Relaxed structures: Im-3m W(100) on Fm-3m NaBr(100)

9 cells of W(100) on 5 of NaBr(100), with [010] along [01-3]; the film is strained by −1.7% and −1.7% in the plane and +1.4% along its normal. The learned potential PET-MAD placed the film on the substrate, for up to three pairs of terminations. DFT then relaxed up to 6 Å on each side of the interface, with the rest of the substrate held and the rest of the film rigid, and the same atoms of each slab alone.

The interface (Br35Na35W72), relaxed in r2SCAN+rVV10:
142
Lattice="4.165 8.3299 0 -8.3299 4.165 0 0 0 44.8" pbc="T T F"
Br -2.081 2.077 6.653
Br -6.246 6.242 6.653
Br -2.081 6.242 6.653
Br 2.084 6.242 6.653
Br -2.081 10.407 6.653
Na -4.162 4.162 6.783
Na 0.003 4.162 6.783
Na -4.162 8.327 6.783
Na 0.003 8.327 6.783
Na -4.162 12.492 6.783
Na -2.074 2.085 9.644
Na -6.239 6.25 9.644
Na -2.074 6.25 9.644
Na 2.091 6.25 9.644
Na -2.074 10.415 9.644
Br -4.165 4.162 9.681
Br 0 4.162 9.681
Br -4.165 8.327 9.681
Br 0 8.327 9.681
Br -4.165 12.492 9.681
Na 0 0 12.614
Br -2.083 2.083 12.614
Na -4.165 4.165 12.614
Na 0 4.165 12.614
Br -6.247 6.247 12.614
Br -2.083 6.247 12.614
Br 2.083 6.247 12.614
Na -4.165 8.33 12.614
Na 0 8.33 12.614
Br -2.083 10.412 12.614
Br 0 0 15.559
Na -2.083 2.083 15.559
Br -4.165 4.165 15.559
Br 0 4.165 15.559
Na -6.247 6.247 15.559
Na -2.083 6.247 15.559
Na 2.083 6.247 15.559
Br -4.165 8.33 15.559
Br 0 8.33 15.559
Na -2.083 10.412 15.559
Na 0 0 18.504
Br -2.083 2.083 18.504
Na -4.165 4.165 18.504
Na 0 4.165 18.504
Br -6.247 6.247 18.504
Br -2.083 6.247 18.504
Br 2.083 6.247 18.504
Na -4.165 8.33 18.504
Na 0 8.33 18.504
Br -2.083 10.412 18.504
Br -8.311 4.173 21.438
Br -0.021 4.156 21.437
Na 2.082 6.247 21.397
Br -4.158 8.309 21.438
Br -0.009 8.349 21.437
Na -2.077 2.067 21.471
Br -4.166 4.165 21.523
Na -6.255 6.261 21.472
Na -2.068 6.254 21.471
Na -2.098 10.405 21.471
Br 2.08 6.245 24.249
Na -4.165 4.165 24.441
Na -0.065 4.319 24.371
Na -4.322 8.268 24.373
Na 0.156 8.391 24.371
Na -4.106 12.336 24.372
Br -1.984 1.98 24.501
Br -1.98 6.349 24.503
Br -6.351 6.351 24.506
Br -2.185 10.311 24.5
W -3.29 2.273 27.133
W -6.057 3.287 27.131
W -2.269 5.045 27.132
W -5.042 6.065 27.133
W 2.088 6.256 27.121
W -0.888 0.774 27.217
W 0.881 3.395 27.219
W -0.776 7.445 27.218
W -3.391 9.218 27.218
W 0.017 5.517 28.626
W -5.515 8.349 28.625
W 1.348 8.316 28.627
W -4.181 11.148 28.626
W -1.371 2.827 28.678
W -4.166 4.168 28.72
W -6.96 5.508 28.677
W -2.825 6.961 28.679
W -1.341 9.702 28.679
W -0.718 0.702 30.304
W -3.453 2.087 30.302
W -6.246 3.456 30.302
W 0.716 3.468 30.304
W -2.084 4.879 30.302
W -4.878 6.249 30.302
W 2.083 6.25 30.298
W -0.7 7.615 30.304
W -3.466 9.049 30.304
W -1.383 2.785 31.881
W -4.165 4.168 31.885
W -6.947 5.55 31.881
W -0.001 5.556 31.873
W -2.783 6.95 31.881
W -5.554 8.332 31.873
W 1.388 8.333 31.873
W -1.383 9.715 31.881
W -4.165 11.109 31.873
W -0.694 0.697 33.492
W -3.471 2.085 33.492
W -6.248 3.473 33.492
W 0.694 3.473 33.492
W -2.083 4.862 33.492
W -4.859 6.25 33.492
W 2.082 6.25 33.492
W -0.694 7.638 33.492
W -3.471 9.027 33.492
W -1.388 2.78 35.063
W -4.165 4.168 35.063
W -6.941 5.557 35.063
W 0 5.557 35.063
W -2.776 6.945 35.063
W -5.553 8.333 35.063
W 1.389 8.333 35.063
W -1.388 9.722 35.063
W -4.165 11.11 35.063
W -0.692 0.699 36.72
W -3.469 2.087 36.72
W -6.245 3.475 36.72
W 0.696 3.475 36.72
W -2.08 4.864 36.72
W -4.857 6.252 36.72
W 2.085 6.252 36.72
W -0.692 7.64 36.72
W -3.469 9.029 36.72
W -1.38 2.782 38.162
W -4.157 4.17 38.162
W -6.933 5.558 38.162
W 0.008 5.558 38.162
W -2.768 6.947 38.162
W -5.545 8.335 38.162
W 1.397 8.335 38.162
W -1.38 9.723 38.162
W -4.157 11.112 38.162

The strained slab of Im-3m W(100) alone (W72), relaxed in r2SCAN+rVV10:
72
Lattice="4.165 8.3299 0 -8.3299 4.165 0 0 0 25.6" pbc="T T F"
W -3.711 1.99 7.292
W -6.002 3.543 7.292
W 0.939 3.542 7.292
W -5.101 6.159 7.292
W 1.84 6.157 7.292
W -0.45 7.711 7.292
W -0.706 0.722 7.379
W -2.092 4.883 7.38
W -3.48 9.046 7.38
W -1.392 2.785 8.777
W -4.134 4.179 8.835
W -6.977 5.544 8.835
W -0.036 5.545 8.835
W -2.781 6.949 8.777
W -5.522 8.344 8.836
W 1.42 8.343 8.836
W -1.424 9.71 8.836
W -4.169 11.115 8.775
W -3.473 2.087 10.436
W -6.252 3.475 10.436
W 0.69 3.475 10.436
W -4.861 6.252 10.436
W 2.081 6.252 10.436
W -0.698 7.64 10.436
W -0.698 0.701 10.479
W -2.086 4.866 10.48
W -3.474 9.031 10.479
W -1.392 2.782 12.025
W -4.169 4.169 12.037
W -6.944 5.558 12.037
W -0.002 5.558 12.037
W -2.78 6.947 12.024
W -5.557 8.334 12.037
W 1.385 8.334 12.037
W -1.391 9.723 12.037
W -4.168 11.112 12.024
W -0.697 0.699 13.644
W -3.474 2.087 13.644
W -6.25 3.476 13.644
W 0.691 3.476 13.644
W -2.086 4.864 13.644
W -4.862 6.253 13.644
W 2.079 6.252 13.644
W -0.697 7.641 13.644
W -3.474 9.029 13.644
W -1.391 2.782 15.216
W -4.168 4.171 15.216
W -6.944 5.559 15.216
W -0.003 5.559 15.216
W -2.779 6.947 15.216
W -5.556 8.336 15.216
W 1.386 8.336 15.216
W -1.391 9.724 15.216
W -4.168 11.112 15.216
W -0.695 0.701 16.872
W -3.471 2.09 16.872
W -6.248 3.478 16.872
W 0.694 3.478 16.872
W -2.083 4.866 16.872
W -4.86 6.255 16.872
W 2.082 6.255 16.872
W -0.695 7.643 16.872
W -3.472 9.031 16.872
W -1.383 2.784 18.315
W -4.16 4.173 18.315
W -6.936 5.561 18.315
W 0.006 5.561 18.315
W -2.771 6.949 18.315
W -5.548 8.338 18.315
W 1.394 8.338 18.315
W -1.383 9.726 18.315
W -4.16 11.114 18.315
